Relaxed structures: Ca3AlO

In Ca3AlO, one Ca atom in 24 was replaced by Na, Zn or Ta. All runs used one cell of 40 atoms, in which the atoms and the lattice relaxed.

Ca3AlO (Pm-3m), relaxed in SOGGA (VASP):
{"group": "Pm-3m", "cell": {"a": 4.786}, "sites": [["Al", "1a", 0, 0, 0], ["Ca", "3c", 0, 0.5, 0.5], ["O", "1b", 0.5, 0.5, 0.5]]}

Ca3AlO (Pm-3m), relaxed in r2SCAN+SOC (our DFT code):
{"group": "Pm-3m", "cell": {"a": 4.824}, "sites": [["Al", "1a", 0, 0, 0], ["Ca", "3c", 0, 0.5, 0.5], ["O", "1b", 0.5, 0.5, 0.5]]}

Na substituting for Ca in Ca3AlO (Pm-3m), 1 in 24, relaxed in r2SCAN (our DFT code):
{"group": "P4/mmm", "cell": {"a": 9.63, "c": 9.665}, "sites": [["Al", "4j", 0.2523, 0.2523, 0], ["Al", "4k", 0.2504, 0.2504, 0.5], ["Ca", "1b", 0, 0, 0.5], ["Ca", "1c", 0.5, 0.5, 0], ["Ca", "1d", 0.5, 0.5, 0.5], ["Ca", "2e", 0, 0.5, 0.5], ["Ca", "2f", 0, 0.5, 0], ["Ca", "8s", 0, 0.2464, 0.2459], ["Ca", "8t", 0.249, 0.5, 0.2507], ["Na", "1a", 0, 0, 0], ["O", "2g", 0, 0, 0.2601], ["O", "2h", 0.5, 0.5, 0.2497], ["O", "4i", 0, 0.5, 0.2496]]}

Na substituting for Ca in Ca3AlO (Pm-3m), 1 in 24, relaxed in PBEsol (our DFT code):
{"group": "P4/mmm", "cell": {"a": 9.55, "c": 9.588}, "sites": [["Al", "4j", 0.2526, 0.2526, 0], ["Al", "4k", 0.2503, 0.2503, 0.5], ["Ca", "1b", 0, 0, 0.5], ["Ca", "1c", 0.5, 0.5, 0], ["Ca", "1d", 0.5, 0.5, 0.5], ["Ca", "2e", 0, 0.5, 0.5], ["Ca", "2f", 0, 0.5, 0], ["Ca", "8s", 0, 0.2465, 0.2458], ["Ca", "8t", 0.2491, 0.5, 0.2507], ["Na", "1a", 0, 0, 0], ["O", "2g", 0, 0, 0.2606], ["O", "2h", 0.5, 0.5, 0.2499], ["O", "4i", 0, 0.5, 0.2496]]}

Na substituting for Ca in Ca3AlO (Pm-3m), 1 in 24, relaxed in SOGGA (VASP):
{"group": "P4/mmm", "cell": {"a": 9.554, "c": 9.59}, "sites": [["Al", "4j", 0.2526, 0.2526, 0], ["Al", "4k", 0.2502, 0.2502, 0.5], ["Ca", "1b", 0, 0, 0.5], ["Ca", "1c", 0.5, 0.5, 0], ["Ca", "1d", 0.5, 0.5, 0.5], ["Ca", "2e", 0, 0.5, 0.5], ["Ca", "2f", 0, 0.5, 0], ["Ca", "8s", 0, 0.2465, 0.2457], ["Ca", "8t", 0.2491, 0.5, 0.2507], ["Na", "1a", 0, 0, 0], ["O", "2g", 0, 0, 0.2603], ["O", "2h", 0.5, 0.5, 0.2499], ["O", "4i", 0, 0.5, 0.2496]]}

Na substituting for Ca in Ca3AlO (Pm-3m), 1 in 24, relaxed in r2SCAN+SOC (our DFT code):
{"group": "P4/mmm", "cell": {"a": 9.63, "c": 9.662}, "sites": [["Al", "4j", 0.2523, 0.2523, 0], ["Al", "4k", 0.2504, 0.2504, 0.5], ["Ca", "1b", 0, 0, 0.5], ["Ca", "1c", 0.5, 0.5, 0], ["Ca", "1d", 0.5, 0.5, 0.5], ["Ca", "2e", 0, 0.5, 0.5], ["Ca", "2f", 0, 0.5, 0], ["Ca", "8s", 0, 0.2464, 0.2459], ["Ca", "8t", 0.249, 0.5, 0.2508], ["Na", "1a", 0, 0, 0], ["O", "2g", 0, 0, 0.26], ["O", "2h", 0.5, 0.5, 0.2497], ["O", "4i", 0, 0.5, 0.2496]]}

Zn substituting for Ca in Ca3AlO (Pm-3m), 1 in 24, relaxed in r2SCAN (our DFT code):
{"group": "Pmm2", "cell": {"a": 9.618, "b": 9.678, "c": 9.59}, "sites": [["Al", "2e", 0.2528, 0, 0.5015], ["Al", "2e", 0.2529, 0, 0.0014], ["Al", "2f", 0.2484, 0.5, 0.5063], ["Al", "2f", 0.2558, 0.5, 0.01], ["Ca", "1a", 0, 0, 0.2302], ["Ca", "1a", 0, 0, 0.7696], ["Ca", "1b", 0, 0.5, 0.2677], ["Ca", "1c", 0.5, 0, 0.2545], ["Ca", "1c", 0.5, 0, 0.7518], ["Ca", "1d", 0.5, 0.5, 0.2565], ["Ca", "1d", 0.5, 0.5, 0.757], ["Ca", "2g", 0, 0.2256, 0.5013], ["Ca", "2g", 0, 0.2755, 0.9932], ["Ca", "2h", 0.5, 0.2481, 0.0002], ["Ca", "2h", 0.5, 0.2497, 0.5059], ["Ca", "4i", 0.2413, 0.2621, 0.7502], ["Ca", "4i", 0.2487, 0.2487, 0.2506], ["O", "2g", 0, 0.2346, 0.7496], ["O", "2g", 0, 0.25, 0.2508], ["O", "2h", 0.5, 0.2519, 0.2549], ["O", "2h", 0.5, 0.2526, 0.7524], ["Zn", "1b", 0, 0.5, 0.6287]]}

Zn substituting for Ca in Ca3AlO (Pm-3m), 1 in 24, relaxed in PBEsol (our DFT code):
{"group": "Pmm2", "cell": {"a": 9.538, "b": 9.58, "c": 9.501}, "sites": [["Al", "2e", 0.2518, 0, 0.5012], ["Al", "2e", 0.2525, 0, 0.0004], ["Al", "2f", 0.2471, 0.5, 0.506], ["Al", "2f", 0.2556, 0.5, 0.0088], ["Ca", "1a", 0, 0, 0.231], ["Ca", "1a", 0, 0, 0.7675], ["Ca", "1b", 0, 0.5, 0.2662], ["Ca", "1c", 0.5, 0, 0.2544], ["Ca", "1c", 0.5, 0, 0.7507], ["Ca", "1d", 0.5, 0.5, 0.2552], ["Ca", "1d", 0.5, 0.5, 0.7564], ["Ca", "2g", 0, 0.2308, 0.5013], ["Ca", "2g", 0, 0.2762, 0.9925], ["Ca", "2h", 0.5, 0.2476, 0], ["Ca", "2h", 0.5, 0.2498, 0.505], ["Ca", "4i", 0.2424, 0.2612, 0.75], ["Ca", "4i", 0.2485, 0.2485, 0.2501], ["O", "2g", 0, 0.236, 0.7491], ["O", "2g", 0, 0.2506, 0.2499], ["O", "2h", 0.5, 0.252, 0.2542], ["O", "2h", 0.5, 0.2524, 0.7518], ["Zn", "1b", 0, 0.5, 0.6524]]}

Zn substituting for Ca in Ca3AlO (Pm-3m), 1 in 24, relaxed in SOGGA (VASP):
{"group": "Pmm2", "cell": {"a": 9.532, "b": 9.572, "c": 9.509}, "sites": [["Al", "2e", 0.2508, 0, 0.5009], ["Al", "2e", 0.2516, 0, 0.9998], ["Al", "2f", 0.2448, 0.5, 0.5064], ["Al", "2f", 0.2543, 0.5, 0.0066], ["Ca", "1a", 0, 0, 0.2344], ["Ca", "1a", 0, 0, 0.7634], ["Ca", "1b", 0, 0.5, 0.2622], ["Ca", "1c", 0.5, 0, 0.2535], ["Ca", "1c", 0.5, 0, 0.7504], ["Ca", "1d", 0.5, 0.5, 0.2542], ["Ca", "1d", 0.5, 0.5, 0.7553], ["Ca", "2g", 0, 0.237, 0.5015], ["Ca", "2g", 0, 0.2736, 0.9922], ["Ca", "2h", 0.5, 0.2477, 0.9997], ["Ca", "2h", 0.5, 0.2493, 0.5042], ["Ca", "4i", 0.2433, 0.2601, 0.7502], ["Ca", "4i", 0.2483, 0.2484, 0.2497], ["O", "2g", 0, 0.2374, 0.7487], ["O", "2g", 0, 0.251, 0.2495], ["O", "2h", 0.5, 0.2521, 0.2535], ["O", "2h", 0.5, 0.2522, 0.7513], ["Zn", "1b", 0, 0.5, 0.6731]]}

Zn substituting for Ca in Ca3AlO (Pm-3m), 1 in 24, relaxed in r2SCAN+SOC (our DFT code):
{"group": "Pmm2", "cell": {"a": 9.618, "b": 9.679, "c": 9.587}, "sites": [["Al", "2e", 0.2528, 0, 0.5015], ["Al", "2e", 0.2529, 0, 0.0014], ["Al", "2f", 0.2484, 0.5, 0.5062], ["Al", "2f", 0.2556, 0.5, 0.01], ["Ca", "1a", 0, 0, 0.2303], ["Ca", "1a", 0, 0, 0.7696], ["Ca", "1b", 0, 0.5, 0.2675], ["Ca", "1c", 0.5, 0, 0.2546], ["Ca", "1c", 0.5, 0, 0.7517], ["Ca", "1d", 0.5, 0.5, 0.2565], ["Ca", "1d", 0.5, 0.5, 0.7569], ["Ca", "2g", 0, 0.2257, 0.5013], ["Ca", "2g", 0, 0.2753, 0.9933], ["Ca", "2h", 0.5, 0.2481, 0.0003], ["Ca", "2h", 0.5, 0.2496, 0.5059], ["Ca", "4i", 0.2413, 0.262, 0.7502], ["Ca", "4i", 0.2487, 0.2486, 0.2507], ["O", "2g", 0, 0.2346, 0.7497], ["O", "2g", 0, 0.25, 0.2508], ["O", "2h", 0.5, 0.252, 0.2549], ["O", "2h", 0.5, 0.2527, 0.7524], ["Zn", "1b", 0, 0.5, 0.6287]]}

Ta substituting for Ca in Ca3AlO (Pm-3m), 1 in 24, relaxed in r2SCAN (our DFT code):
{"group": "P4/mmm", "cell": {"a": 9.51, "c": 9.723}, "sites": [["Al", "4j", 0.2363, 0.2363, 0], ["Al", "4k", 0.2459, 0.2459, 0.5], ["Ca", "1b", 0, 0, 0.5], ["Ca", "1c", 0.5, 0.5, 0], ["Ca", "1d", 0.5, 0.5, 0.5], ["Ca", "2e", 0, 0.5, 0.5], ["Ca", "2f", 0, 0.5, 0], ["Ca", "8s", 0, 0.2515, 0.244], ["Ca", "8t", 0.2488, 0.5, 0.2508], ["O", "2g", 0, 0, 0.2109], ["O", "2h", 0.5, 0.5, 0.2457], ["O", "4i", 0, 0.5, 0.2476], ["Ta", "1a", 0, 0, 0]]}

Ta substituting for Ca in Ca3AlO (Pm-3m), 1 in 24, relaxed in PBEsol (our DFT code):
{"group": "P4/mmm", "cell": {"a": 9.438, "c": 9.618}, "sites": [["Al", "4j", 0.2342, 0.2342, 0], ["Al", "4k", 0.2463, 0.2463, 0.5], ["Ca", "1b", 0, 0, 0.5], ["Ca", "1c", 0.5, 0.5, 0], ["Ca", "1d", 0.5, 0.5, 0.5], ["Ca", "2e", 0, 0.5, 0.5], ["Ca", "2f", 0, 0.5, 0], ["Ca", "8s", 0, 0.2504, 0.2449], ["Ca", "8t", 0.2487, 0.5, 0.2505], ["O", "2g", 0, 0, 0.2164], ["O", "2h", 0.5, 0.5, 0.2454], ["O", "4i", 0, 0.5, 0.2475], ["Ta", "1a", 0, 0, 0]]}

Ta substituting for Ca in Ca3AlO (Pm-3m), 1 in 24, relaxed in SOGGA (VASP):
{"group": "P4/mmm", "cell": {"a": 9.442, "c": 9.616}, "sites": [["Al", "4j", 0.234, 0.234, 0], ["Al", "4k", 0.2463, 0.2463, 0.5], ["Ca", "1b", 0, 0, 0.5], ["Ca", "1c", 0.5, 0.5, 0], ["Ca", "1d", 0.5, 0.5, 0.5], ["Ca", "2e", 0, 0.5, 0.5], ["Ca", "2f", 0, 0.5, 0], ["Ca", "8s", 0, 0.2504, 0.2449], ["Ca", "8t", 0.2488, 0.5, 0.2504], ["O", "2g", 0, 0, 0.2161], ["O", "2h", 0.5, 0.5, 0.2456], ["O", "4i", 0, 0.5, 0.2475], ["Ta", "1a", 0, 0, 0]]}

Ta substituting for Ca in Ca3AlO (Pm-3m), 1 in 24, relaxed in r2SCAN+SOC (our DFT code):
{"group": "P4/mmm", "cell": {"a": 9.51, "c": 9.721}, "sites": [["Al", "4j", 0.2365, 0.2365, 0], ["Al", "4k", 0.2458, 0.2458, 0.5], ["Ca", "1b", 0, 0, 0.5], ["Ca", "1c", 0.5, 0.5, 0], ["Ca", "1d", 0.5, 0.5, 0.5], ["Ca", "2e", 0, 0.5, 0.5], ["Ca", "2f", 0, 0.5, 0], ["Ca", "8s", 0, 0.2515, 0.2439], ["Ca", "8t", 0.2489, 0.5, 0.2507], ["O", "2g", 0, 0, 0.2108], ["O", "2h", 0.5, 0.5, 0.2457], ["O", "4i", 0, 0.5, 0.2476], ["Ta", "1a", 0, 0, 0]]}
